Relaxed structures from a DFT study of interstitial H in amorphous Ga-Zn oxide (Ga:Zn = 5:1)

They can include metastable forms and reference structures, such as a clean host or a free molecule. Learned potentials proposed many of the starting structures, and made any amorphous part.

A periodic cell (Ga60HO102Zn12, charge +1), relaxed in r2SCAN:
175
Lattice="12.8622 0 0 0 12.8622 0 0 0 12.8622" pbc="T T T"
Ga 4.372 1.609 0.003
O 2.63 2.195 0.138
O 12.251 6.571 0.111
O 9.566 8.29 0.163
O 10.523 1.118 0.28
O 2.104 5.731 0.404
O 7.758 1.126 0.487
O 6.68 8.317 0.486
Ga 2.522 9.905 0.489
O 7.972 5.582 0.59
O 4.968 5.963 0.665
O 1.079 8.752 0.8
Ga 8.172 7.321 1
O 3.838 8.695 1.015
Ga 9.85 9.967 1.008
O 5.712 11.134 0.987
O 0.425 0.305 1.065
O 2.805 11.537 1.279
O 10.503 4.741 1.395
O 0.36 3.933 1.49
Ga 3.489 5.512 1.595
Ga 11.568 0.63 1.699
Ga 12.204 5.492 1.67
Ga 6.609 9.741 1.719
O 4.566 1.031 1.804
O 8.321 10.414 1.935
Ga 7.453 1.752 2.159
Zn 4.524 12.002 2.245
Zn 12.741 8.535 2.287
O 10.945 9.319 2.343
O 3.292 3.814 2.401
O 10.743 12.069 2.426
Ga 1.587 12.449 2.384
O 6.166 3.071 2.485
Ga 1.508 3.207 2.684
Ga 10.35 3.443 2.709
O 8.568 3.134 2.814
O 8.424 7.643 2.785
Ga 4.491 2.483 2.903
O 0.539 10.992 2.858
O 11.407 1.96 2.998
O 12.754 6.662 2.977
Zn 3.967 8.332 2.953
O 1.745 1.471 3.19
O 3.369 6.456 3.187
O 5.827 8.933 3.181
Zn 8.956 11.828 3.185
O 7.619 0.339 3.321
O 6.229 5.934 3.351
Ga 7.213 4.336 3.476
Ga 11.666 10.867 3.603
Ga 9.563 8.745 3.857
Ga 6.866 7.619 4.017
O 5.263 11.765 4.087
O 2.512 12.068 4.069
O 1.219 4.245 4.245
O 10.939 4.384 4.184
O 3.166 9.522 4.225
O 12.774 9.181 4.287
Ga 1.494 10.265 4.382
O 9.967 10.524 4.383
Ga 2.229 5.794 4.482
Ga 2.666 0.883 4.735
O 4.182 1.927 4.689
O 10.596 7.447 4.703
O 8.355 5.127 4.832
Ga 6.699 12.616 4.813
Zn 11.319 1.276 4.868
Ga 5.151 5.572 4.896
Ga 12.492 7.408 4.872
O 6.022 3.949 4.99
O 12.106 12.318 4.993
O 8.073 8.573 5.072
Ga 12.486 4.187 5.181
Ga 10.079 5.759 5.151
Ga 4.369 10.566 5.162
O 1.476 7.203 5.292
H 8.205 4.439 5.539
O 9.654 0.694 5.614
O 5.632 7.17 5.576
O 3.518 5.169 5.683
O 7.784 11.486 5.775
Ga 5.42 2.581 6.013
O 12.209 5.789 5.973
Zn 9.884 11.674 6.042
O 6.572 1.119 6.093
O 12.382 2.607 6.074
Ga 7.345 9.772 6.238
O 1.702 0.913 6.288
O 5.524 9.626 6.288
O 1.226 10.64 6.253
Ga 0.477 12.356 6.336
Ga 8.375 1.395 6.702
O 8.241 3.212 6.724
O 3.766 11.508 6.679
O 9.944 5.677 7.014
O 3.061 8.644 7.022
Ga 1.511 7.642 7.12
Ga 4.81 7.963 7.079
O 12.52 8.042 7.072
Ga 0.939 2.33 7.226
O 10.635 10.317 7.161
O 4.78 3.33 7.563
Ga 3.463 4.935 7.551
Zn 12.461 10.061 7.644
Ga 11.406 6.673 7.694
Ga 2.539 10.322 7.678
Ga 9.18 4.239 7.834
O 2.097 3.64 7.868
O 7.868 9.166 7.904
O 12.763 12.164 8.029
O 4.743 6.22 8.11
Ga 4.921 11.747 8.132
O 2.034 6.249 8.191
O 8.811 0.567 8.317
Ga 9.617 9.461 8.361
O 4.534 0.548 8.709
O 1.153 9.472 8.741
O 6.558 11.254 8.722
O 10.125 7.727 8.816
O 10.281 3.249 8.915
O 5.1 8.625 8.867
O 0.667 1.806 8.965
O 8.179 5.264 9.031
Ga 4.894 2.286 9.106
O 12.182 5.778 9.118
O 3.544 10.894 9.199
Ga 9.852 1.544 9.45
Ga 6.681 9.487 9.429
Zn 8.052 12.123 9.618
Ga 0.108 0.037 9.712
Ga 1.869 3.023 9.705
Ga 1.061 6.068 9.73
O 6.587 2.529 9.811
Ga 5.373 6.882 9.806
Ga 8.771 6.883 9.772
O 9.458 10.584 9.829
Ga 7.047 4.29 10.078
Zn 11.18 4.573 10.121
O 7.215 7.763 10.141
Zn 3.408 0.139 10.282
O 11.33 0.834 10.329
O 3.48 2.412 10.264
Ga 3.954 9.493 10.444
O 12.558 11.154 10.52
Ga 0.723 9.495 10.569
O 1.407 4.529 10.652
O 5.756 5.343 10.745
O 1.608 0.07 10.903
O 1.136 7.527 10.867
O 8.843 1.279 10.995
O 5.608 10.116 11.027
Ga 10.879 10.611 10.989
O 4.292 7.715 11.138
O 9.86 6.201 11.213
O 11.718 8.937 11.24
O 2.391 9.888 11.479
O 7.623 11.975 11.546
O 8 3.84 11.643
Ga 7.274 2.098 11.715
O 10.756 3.741 11.729
O 4.699 0.118 11.791
Ga 11.375 2.036 11.803
O 0.28 2.374 11.872
Ga 10.935 7.502 12.037
Ga 5.921 11.605 12.082
Ga 9.038 0.013 12.446
Ga 1.34 1.002 12.454
O 5.712 2.801 12.504
Zn 1.396 3.921 12.57
Ga 9.406 4.747 12.565
O 10.145 11.266 12.574
Zn 6.214 4.731 12.72
Ga 1.17 7.186 12.679
Ga 4.995 7.686 12.842

A periodic cell (Ga60HO102Zn12, charge -1), relaxed in r2SCAN:
175
Lattice="12.8622 0 0 0 12.8622 0 0 0 12.8622" pbc="T T T"
Ga 4.398 1.589 0.064
O 9.602 8.214 0.118
O 10.572 0.949 0.17
O 2.652 2.157 0.182
Ga 9.304 4.223 0.186
O 12.275 6.534 0.158
O 7.55 0.817 0.337
O 2.131 5.73 0.487
O 6.716 8.258 0.457
Ga 2.544 9.886 0.518
O 7.972 5.498 0.596
O 4.944 5.945 0.633
O 1.094 8.74 0.836
Ga 8.217 7.236 0.95
O 3.849 8.659 1.044
Ga 9.871 9.869 0.97
O 5.723 11.02 0.996
O 0.42 0.37 1.126
O 2.816 11.556 1.268
O 8.963 2.85 1.496
O 0.421 3.905 1.507
Ga 11.53 0.729 1.719
O 10.515 4.865 1.663
Ga 3.536 5.508 1.664
Ga 12.248 5.461 1.752
Ga 6.68 9.646 1.752
O 8.355 10.452 1.843
O 4.645 1.052 1.863
Ga 7.537 1.737 1.933
Zn 4.569 11.992 2.205
Zn 12.767 8.467 2.345
O 10.989 9.303 2.324
O 10.807 12.112 2.443
Ga 1.608 12.474 2.407
O 3.38 3.793 2.462
O 6.403 3.026 2.652
Ga 1.563 3.208 2.732
O 8.458 7.743 2.69
Ga 10.111 3.462 2.863
O 0.593 10.996 2.868
O 11.327 2.032 3.048
Ga 4.665 2.516 2.973
Zn 4.076 8.301 3
O 0.029 6.614 3.058
Zn 9 11.835 3.106
O 7.735 0.422 3.25
O 1.76 1.471 3.237
O 5.929 8.822 3.21
O 6.05 5.872 3.257
O 3.357 6.428 3.284
Ga 11.707 10.881 3.58
H 8.584 3.459 3.837
Ga 7.208 4.425 3.792
Ga 9.6 8.75 3.839
O 5.329 11.762 4.038
Ga 7.009 7.41 4.059
O 2.562 12.076 4.084
O 3.217 9.543 4.2
O 1.125 4.24 4.259
O 12.767 9.217 4.302
O 9.998 10.539 4.336
O 10.777 4.396 4.376
Ga 1.531 10.248 4.382
Ga 2.032 5.855 4.495
Ga 2.734 0.893 4.749
O 4.25 1.923 4.723
O 8.111 5.826 4.671
O 10.634 7.452 4.731
Ga 6.763 12.667 4.71
Ga 4.903 5.654 4.757
Zn 11.353 1.289 4.878
Ga 12.482 7.485 5.043
O 8.116 8.611 5.037
O 12.146 12.334 5
O 5.862 4.057 5.06
Ga 9.832 5.84 5.124
Ga 4.41 10.601 5.143
Ga 12.385 4.212 5.25
O 1.494 7.354 5.321
O 5.561 7.158 5.543
O 9.674 0.72 5.606
O 3.355 5.221 5.707
O 7.809 11.519 5.705
Zn 9.903 11.692 5.988
O 6.573 1.092 6.057
Ga 5.497 2.618 6.074
O 12.383 2.605 6.12
O 12.417 5.792 6.109
Ga 7.354 9.801 6.165
O 1.738 0.933 6.291
O 5.542 9.646 6.274
O 1.265 10.64 6.25
Ga 0.526 12.365 6.33
Ga 8.368 1.346 6.707
O 3.795 11.532 6.671
O 8.066 3.123 6.83
O 10.002 5.558 6.958
O 3.091 8.653 7.038
Ga 4.829 7.957 7.058
O 12.502 8.053 7.09
O 10.679 10.346 7.099
Ga 0.966 2.342 7.24
Ga 1.519 7.681 7.191
O 4.748 3.321 7.595
Ga 3.429 4.959 7.558
Ga 11.451 6.567 7.689
Zn 12.484 10.081 7.662
Ga 2.572 10.328 7.669
Ga 9.089 4.214 7.775
O 7.877 9.222 7.85
O 2.089 3.65 7.933
O 12.844 12.134 8.035
O 4.725 6.217 8.131
Ga 4.932 11.765 8.137
O 2.004 6.266 8.242
O 8.873 0.493 8.283
Ga 9.648 9.444 8.255
O 10.115 7.697 8.645
O 1.185 9.414 8.733
O 6.568 11.276 8.717
O 4.536 0.548 8.751
O 5.117 8.625 8.849
O 0.715 1.761 8.971
O 10.145 3.284 8.997
O 8.141 5.278 8.991
Ga 4.871 2.298 9.132
O 12.138 5.7 9.184
O 3.547 10.893 9.196
Ga 9.83 1.534 9.44
Ga 6.691 9.502 9.398
Zn 8.121 12.065 9.605
Ga 0.133 0.014 9.725
Ga 8.791 6.906 9.692
Ga 1.859 2.999 9.761
Ga 1.014 6.015 9.765
Ga 5.411 6.87 9.801
O 9.541 10.529 9.758
O 6.555 2.527 9.853
Ga 7.13 4.277 10.136
O 7.238 7.785 10.084
Zn 3.439 0.138 10.348
O 11.348 0.859 10.283
O 3.474 2.38 10.316
Zn 10.898 4.665 10.268
Ga 3.967 9.476 10.436
O 12.587 11.108 10.493
Ga 0.748 9.431 10.575
O 1.484 4.524 10.708
O 5.836 5.352 10.775
O 1.622 0.04 10.95
O 8.773 1.121 10.925
O 1.162 7.479 10.905
O 9.899 6.247 11.043
O 5.6 10.117 11.008
Ga 10.916 10.523 10.963
O 4.32 7.703 11.13
O 11.766 8.865 11.222
O 2.408 9.854 11.495
O 7.713 11.699 11.509
Ga 7.22 2.003 11.679
O 8.036 3.699 11.665
O 4.784 0.112 11.829
Ga 11.398 2.021 11.788
O 0.311 2.366 11.847
O 10.739 3.713 11.919
Ga 10.963 7.402 12.001
Ga 5.998 11.558 12.114
Ga 9.039 12.741 12.393
Ga 1.342 0.993 12.49
O 10.205 11.162 12.55
O 5.737 2.791 12.603
Zn 1.42 3.92 12.611
Ga 1.185 7.161 12.725
Zn 6.232 4.718 12.751
Ga 5.01 7.674 12.843

A periodic cell (Ga60HO102Zn12, charge -1), relaxed in HSE06:
175
Lattice="12.8622 0 0 0 12.8622 0 0 0 12.8622" pbc="T T T"
Ga 4.392 1.587 0.068
O 12.273 6.544 0.148
O 9.613 8.226 0.117
O 10.575 0.946 0.185
O 2.649 2.155 0.161
Ga 9.293 4.227 0.197
O 7.555 0.833 0.354
O 2.149 5.728 0.433
O 6.724 8.264 0.447
Ga 2.548 9.883 0.514
O 7.982 5.516 0.598
O 4.956 5.957 0.647
O 1.11 8.727 0.826
Ga 8.227 7.251 0.936
O 3.868 8.682 1.035
Ga 9.867 9.88 0.97
O 5.743 11.027 0.991
O 0.428 0.363 1.138
O 2.816 11.541 1.282
O 8.951 2.863 1.512
O 0.437 3.944 1.518
Ga 3.526 5.517 1.645
Ga 11.538 0.715 1.724
O 10.52 4.848 1.655
Ga 12.234 5.474 1.739
Ga 6.679 9.639 1.747
O 4.627 1.055 1.864
O 8.353 10.442 1.851
Ga 7.546 1.735 1.955
Zn 4.579 11.99 2.199
Zn 12.763 8.486 2.318
O 10.987 9.318 2.317
O 10.811 12.106 2.449
Ga 1.615 12.468 2.413
O 3.384 3.803 2.451
O 6.401 3.009 2.684
Ga 1.571 3.229 2.733
O 8.463 7.751 2.676
Ga 10.129 3.455 2.857
O 0.596 10.999 2.884
O 11.321 2.016 3.048
Ga 4.654 2.518 2.96
O 12.822 6.64 3.043
Zn 4.064 8.301 2.999
Zn 9.005 11.82 3.107
O 1.765 1.492 3.229
O 3.286 6.475 3.206
O 5.93 8.793 3.19
O 7.741 0.412 3.26
O 6.023 5.841 3.324
Ga 11.711 10.878 3.583
Ga 7.231 4.397 3.804
Ga 9.604 8.745 3.838
H 8.6 3.423 3.854
Ga 7.023 7.402 4.034
O 5.324 11.768 4.05
O 2.559 12.098 4.087
O 3.216 9.56 4.204
O 1.149 4.263 4.26
O 12.783 9.2 4.29
O 10.011 10.527 4.338
O 10.792 4.393 4.362
Ga 1.527 10.242 4.387
Ga 2.114 5.841 4.487
O 8.142 5.823 4.618
Ga 2.724 0.916 4.738
O 4.246 1.945 4.72
O 10.63 7.456 4.734
Ga 6.77 12.653 4.715
Zn 11.349 1.283 4.888
Ga 5.028 5.614 4.9
Ga 12.491 7.445 4.97
O 8.109 8.609 5.017
O 12.154 12.333 5.006
O 5.963 4.029 5.144
Ga 9.848 5.835 5.117
Ga 12.401 4.221 5.234
Ga 4.394 10.619 5.154
O 1.495 7.307 5.306
O 9.68 0.705 5.633
O 5.62 7.158 5.61
O 3.414 5.212 5.706
O 7.81 11.493 5.692
Zn 9.903 11.673 5.986
O 6.581 1.07 6.066
Ga 5.494 2.578 6.086
O 12.396 2.619 6.105
O 12.389 5.799 6.086
Ga 7.339 9.781 6.153
O 1.265 10.64 6.248
O 1.734 0.941 6.279
O 5.527 9.648 6.263
Ga 0.537 12.364 6.33
Ga 8.373 1.331 6.723
O 3.782 11.517 6.694
O 8.092 3.099 6.858
O 9.994 5.559 6.95
O 3.071 8.635 7.042
Ga 4.819 7.969 7.07
O 12.518 8.045 7.088
O 10.676 10.354 7.128
Ga 0.958 2.339 7.236
Ga 1.508 7.647 7.157
O 4.745 3.292 7.598
Ga 3.425 4.953 7.568
Zn 12.488 10.07 7.642
Ga 11.447 6.577 7.67
Ga 2.557 10.308 7.68
Ga 9.104 4.211 7.777
O 7.873 9.223 7.838
O 2.095 3.643 7.91
O 12.858 12.147 8.033
O 4.708 6.207 8.143
O 1.992 6.248 8.225
Ga 4.911 11.751 8.159
O 8.863 0.5 8.314
Ga 9.637 9.44 8.257
O 10.101 7.694 8.624
O 1.172 9.439 8.744
O 6.554 11.255 8.702
O 4.542 0.533 8.777
O 5.108 8.615 8.849
O 0.711 1.776 8.966
O 10.156 3.286 8.996
O 8.15 5.263 8.998
Ga 4.877 2.285 9.138
O 12.129 5.712 9.168
O 3.542 10.869 9.2
Ga 6.682 9.488 9.382
Ga 9.824 1.547 9.455
Zn 8.11 12.043 9.582
Ga 0.12 0.022 9.722
Ga 1.864 3.009 9.734
Ga 8.789 6.902 9.677
Ga 1 6.019 9.75
Ga 5.403 6.866 9.803
O 9.526 10.508 9.768
O 6.548 2.529 9.873
Ga 7.125 4.275 10.135
O 7.233 7.776 10.059
O 11.348 0.879 10.286
O 3.468 2.386 10.298
Zn 10.893 4.676 10.264
Zn 3.424 0.161 10.366
Ga 3.968 9.478 10.449
O 12.57 11.123 10.501
Ga 0.741 9.45 10.573
O 1.458 4.517 10.681
O 5.832 5.351 10.766
O 1.147 7.481 10.889
O 1.6 0.062 10.95
O 8.8 1.183 10.965
O 9.906 6.273 11.027
O 5.605 10.121 11
Ga 10.906 10.531 10.965
O 4.332 7.712 11.133
O 11.768 8.883 11.227
O 2.403 9.851 11.496
O 7.692 11.768 11.484
Ga 7.22 2.019 11.701
O 8.002 3.725 11.686
O 4.764 0.104 11.845
Ga 11.373 2.028 11.799
O 0.279 2.373 11.892
O 10.705 3.714 11.91
Ga 10.966 7.418 11.992
Ga 5.993 11.561 12.106
Ga 9.032 12.766 12.39
Ga 1.322 1.004 12.496
O 10.172 11.169 12.541
O 5.727 2.788 12.615
Zn 1.419 3.921 12.598
Zn 6.232 4.728 12.742
Ga 1.185 7.156 12.704
Ga 5.015 7.679 12.848

A periodic cell (Ga60O102Zn12), relaxed in r2SCAN:
174
Lattice="12.8622 0 0 0 12.8622 0 0 0 12.8622" pbc="T T T"
Ga 4.418 1.592 0.068
O 12.313 6.562 0.108
O 9.61 8.234 0.111
O 10.563 0.98 0.225
O 2.668 2.14 0.161
Ga 9.313 4.267 0.243
O 7.638 0.895 0.383
O 6.705 8.263 0.433
O 2.098 5.728 0.479
Ga 2.543 9.898 0.491
O 4.926 5.941 0.604
O 7.981 5.507 0.701
O 1.101 8.75 0.831
Ga 8.217 7.27 0.927
O 3.845 8.657 0.998
Ga 9.91 9.894 0.969
O 5.742 11.041 0.96
O 0.472 0.277 1.097
O 2.857 11.542 1.272
O 0.477 3.835 1.484
O 10.688 4.882 1.624
Ga 3.516 5.518 1.643
Ga 12.438 5.466 1.649
Ga 11.6 0.597 1.687
Ga 6.696 9.667 1.712
O 8.973 3.003 1.774
O 8.367 10.479 1.795
O 4.706 1.072 1.865
Ga 7.627 1.728 2.002
Zn 4.609 12.005 2.182
O 11.001 9.247 2.314
Zn 12.801 8.437 2.372
O 10.805 12.024 2.414
Ga 1.647 12.43 2.418
O 3.41 3.8 2.459
O 6.46 3.019 2.693
Ga 1.601 3.168 2.747
Ga 10.493 3.419 2.729
O 8.374 7.814 2.668
Zn 4.046 8.34 2.935
O 0.605 10.96 2.876
O 11.503 1.912 3.019
Ga 4.673 2.513 2.996
O 0.259 6.554 2.991
Zn 8.997 11.792 3.121
O 1.84 1.43 3.218
O 5.926 6.029 3.205
O 5.89 8.924 3.192
O 7.772 0.411 3.29
O 3.305 6.459 3.257
Ga 6.981 4.554 3.603
Ga 11.705 10.828 3.59
Ga 9.582 8.699 3.822
Ga 6.909 7.502 4.011
O 5.322 11.777 4.025
O 2.57 12.033 4.105
O 1.087 4.213 4.24
O 3.202 9.504 4.209
O 8.225 5.59 4.345
Ga 1.826 5.957 4.339
O 12.715 9.218 4.323
O 9.978 10.48 4.334
O 10.737 4.175 4.403
Ga 1.524 10.22 4.397
O 10.63 7.345 4.613
O 4.286 1.901 4.729
Ga 4.729 5.737 4.711
Ga 6.756 12.651 4.724
Ga 2.788 0.85 4.758
Zn 11.36 1.259 4.896
O 5.726 4.122 4.946
Ga 9.856 5.717 5.049
O 12.119 12.289 4.996
O 8.112 8.505 5.064
Ga 4.409 10.59 5.11
Ga 12.386 7.579 5.213
Ga 12.393 4.154 5.274
O 1.387 7.385 5.359
O 5.561 7.145 5.523
O 9.676 0.71 5.619
O 3.206 5.317 5.664
O 7.813 11.477 5.679
O 6.58 1.1 6.038
Ga 5.558 2.68 6.045
Zn 9.902 11.67 5.979
O 12.389 2.553 6.143
O 12.296 5.757 6.086
O 5.541 9.629 6.238
Ga 7.355 9.762 6.152
O 1.751 0.905 6.271
O 1.252 10.625 6.252
Ga 0.525 12.353 6.304
O 3.805 11.527 6.645
Ga 8.36 1.345 6.706
O 8 3.127 6.781
O 9.887 5.57 6.903
Ga 4.818 7.953 7.036
O 3.082 8.642 7.018
O 12.419 8.024 7.136
O 10.669 10.318 7.097
Ga 0.992 2.305 7.234
Ga 1.492 7.705 7.233
Ga 3.373 4.995 7.492
O 4.778 3.347 7.561
Ga 2.585 10.323 7.635
Ga 11.37 6.512 7.705
Zn 12.462 10.134 7.718
Ga 9.017 4.213 7.755
O 7.87 9.197 7.838
O 2.099 3.639 7.897
O 12.824 12.162 8.011
O 4.686 6.223 8.1
Ga 4.926 11.771 8.122
O 1.947 6.253 8.236
O 8.847 0.51 8.297
Ga 9.636 9.416 8.255
O 4.558 0.558 8.741
O 10.082 7.666 8.664
O 1.175 9.382 8.691
O 6.564 11.262 8.685
O 5.105 8.622 8.826
O 0.744 1.757 8.973
O 10.095 3.293 8.97
O 8.123 5.275 9.005
Ga 4.901 2.317 9.092
O 12.086 5.658 9.19
O 3.536 10.89 9.168
Ga 9.827 1.541 9.443
Ga 6.679 9.491 9.374
Zn 8.108 12.05 9.576
Ga 0.14 0.026 9.711
Ga 1.894 3.013 9.723
Ga 8.759 6.902 9.722
O 9.519 10.514 9.75
Ga 0.967 5.991 9.759
Ga 5.378 6.865 9.774
O 6.575 2.538 9.865
O 7.21 7.785 10.088
Ga 7.121 4.285 10.16
Zn 3.449 0.19 10.333
O 11.35 0.864 10.283
O 3.506 2.399 10.286
Zn 10.834 4.644 10.284
Ga 3.958 9.482 10.41
O 12.579 11.095 10.427
Ga 0.743 9.421 10.544
O 1.475 4.507 10.695
O 5.822 5.367 10.774
O 1.633 0.023 10.929
O 1.162 7.48 10.863
Ga 10.91 10.524 10.936
O 8.818 1.194 10.968
O 5.596 10.121 10.981
O 9.868 6.241 11.079
O 4.298 7.707 11.103
O 11.762 8.868 11.198
O 2.393 9.851 11.47
O 7.7 11.784 11.486
Ga 7.239 2.027 11.701
O 8.011 3.751 11.735
O 4.787 0.127 11.82
Ga 11.388 2.012 11.803
O 0.3 2.335 11.873
O 10.7 3.695 11.944
Ga 10.963 7.411 11.99
Ga 5.986 11.565 12.075
Ga 9.055 12.761 12.391
Ga 1.358 0.967 12.474
O 10.219 11.182 12.525
O 5.747 2.8 12.616
Zn 1.468 3.871 12.581
Zn 6.233 4.73 12.741
Ga 1.221 7.197 12.683
Ga 5.007 7.67 12.806

A periodic cell (Ga60HO102Zn12, charge +1), relaxed in r2SCAN:
175
Lattice="12.8622 0 0 0 12.8622 0 0 0 12.8622" pbc="T T T"
O 2.65 2.173 0.138
O 12.255 6.546 0.066
O 9.587 8.292 0.097
O 10.548 1.135 0.286
O 2.127 5.699 0.339
O 7.797 1.16 0.548
O 6.691 8.324 0.458
Ga 2.53 9.878 0.496
O 7.979 5.581 0.555
O 4.975 5.964 0.664
O 1.078 8.725 0.77
Ga 8.189 7.328 0.926
O 3.854 8.694 1.031
Ga 9.844 9.948 0.977
O 5.712 11.059 1.049
O 0.434 0.322 1.067
O 2.799 11.533 1.25
O 10.496 4.716 1.381
O 0.357 3.925 1.466
Ga 3.484 5.518 1.584
Ga 12.197 5.478 1.626
Ga 11.591 0.682 1.718
O 4.571 1.003 1.805
Ga 6.634 9.666 1.798
O 8.325 10.447 1.891
Ga 7.457 1.761 2.229
Zn 12.746 8.514 2.26
O 10.964 9.342 2.311
Zn 4.505 11.964 2.257
O 3.265 3.821 2.405
O 10.773 12.117 2.44
Ga 1.6 12.448 2.368
O 6.157 3.023 2.667
Ga 1.474 3.23 2.705
Ga 10.329 3.478 2.749
O 8.443 7.729 2.687
Ga 4.441 2.469 2.867
O 8.558 3.144 2.909
O 12.696 6.644 2.946
O 0.561 10.999 2.866
O 11.411 2.007 3.026
Zn 4.029 8.27 2.982
O 3.163 6.523 3.074
Zn 8.981 11.828 3.145
O 1.732 1.487 3.183
O 5.899 8.759 3.224
O 7.65 0.327 3.36
O 5.942 5.793 3.419
Ga 7.211 4.366 3.559
Ga 11.684 10.872 3.571
Ga 9.59 8.751 3.829
Ga 7.009 7.383 4.035
O 2.558 12.082 4.034
O 5.292 11.701 4.08
O 3.194 9.52 4.205
O 1.177 4.255 4.263
O 10.843 4.425 4.255
O 12.802 9.152 4.252
Ga 1.513 10.232 4.368
O 9.986 10.531 4.354
O 8.186 5.668 4.481
Ga 2.276 5.763 4.474
Ga 2.626 0.888 4.725
O 4.139 1.957 4.683
O 10.633 7.473 4.713
Ga 12.521 7.367 4.825
Ga 6.713 12.55 4.807
Zn 11.318 1.279 4.883
Ga 9.871 5.843 5.034
O 8.115 8.56 5.036
O 12.098 12.314 4.998
Ga 12.425 4.23 5.208
Ga 5.289 5.484 5.151
Ga 4.376 10.539 5.178
O 6.288 3.891 5.308
O 1.522 7.2 5.255
O 9.667 0.675 5.662
O 3.564 5.109 5.686
O 5.78 7.103 5.738
O 7.796 11.467 5.82
Ga 5.32 2.489 6.033
O 12.338 5.818 6.037
Zn 9.927 11.635 6.017
O 6.534 1.058 6.107
O 12.347 2.626 6.075
H 7.544 3.545 6.19
Ga 7.357 9.716 6.206
O 1.25 10.635 6.233
O 1.677 0.912 6.281
O 5.534 9.608 6.298
Ga 0.474 12.333 6.336
Ga 8.32 1.21 6.733
O 3.782 11.498 6.69
O 8.264 3.12 6.756
O 9.95 5.651 6.898
O 3.076 8.627 7.03
Ga 1.521 7.618 7.073
Ga 4.831 7.95 7.106
O 12.554 8.066 7.094
Ga 0.903 2.327 7.218
O 10.643 10.3 7.17
O 4.746 3.278 7.584
Ga 3.42 4.916 7.577
Ga 11.431 6.655 7.611
Zn 12.47 10.043 7.656
Ga 2.552 10.311 7.682
Ga 9.219 4.279 7.798
O 2.076 3.614 7.872
O 7.863 9.138 7.894
O 12.752 12.147 8.025
O 4.717 6.173 8.146
Ga 4.946 11.725 8.14
O 2.019 6.231 8.165
Ga 9.611 9.436 8.349
O 8.765 0.545 8.378
O 4.545 0.521 8.727
O 10.118 7.685 8.754
O 1.173 9.515 8.755
O 6.574 11.233 8.754
O 10.245 3.23 8.875
O 5.107 8.597 8.885
O 0.645 1.786 8.955
O 8.164 5.243 8.98
Ga 4.877 2.259 9.142
O 12.16 5.758 9.071
O 3.57 10.878 9.21
Ga 6.693 9.458 9.433
Ga 9.828 1.539 9.477
Ga 0.106 0.022 9.706
Ga 1.849 2.989 9.712
Ga 1.036 6.054 9.699
Ga 8.774 6.866 9.738
Zn 8.041 12.083 9.703
O 6.578 2.508 9.829
Ga 5.363 6.852 9.824
O 9.446 10.544 9.837
Ga 7.062 4.264 10.069
Zn 11.188 4.559 10.097
O 7.223 7.732 10.141
Zn 3.428 0.052 10.296
O 11.323 0.837 10.323
O 3.463 2.396 10.287
Ga 3.965 9.472 10.456
O 12.556 11.161 10.533
O 1.376 4.515 10.622
Ga 0.732 9.496 10.569
O 5.779 5.315 10.75
O 1.133 7.513 10.835
O 1.618 0.055 10.893
O 8.827 1.246 11.02
O 5.62 10.088 11.045
Ga 10.879 10.604 10.984
O 4.288 7.692 11.149
O 9.865 6.18 11.177
O 11.728 8.928 11.194
O 2.4 9.873 11.482
O 8.023 3.819 11.624
O 7.63 11.954 11.63
O 10.767 3.725 11.698
O 4.726 0.077 11.809
Ga 11.406 2.029 11.8
Ga 7.284 2.089 11.756
O 0.312 2.36 11.847
Ga 10.954 7.488 11.984
Ga 5.932 11.542 12.15
Ga 1.363 0.984 12.447
Ga 9.053 0.012 12.498
Ga 9.416 4.732 12.546
O 5.729 2.79 12.556
Zn 1.423 3.908 12.553
Ga 1.185 7.158 12.644
O 10.172 11.271 12.576
Zn 6.212 4.741 12.708
Ga 4.384 1.577 12.86
Ga 5.002 7.693 12.853
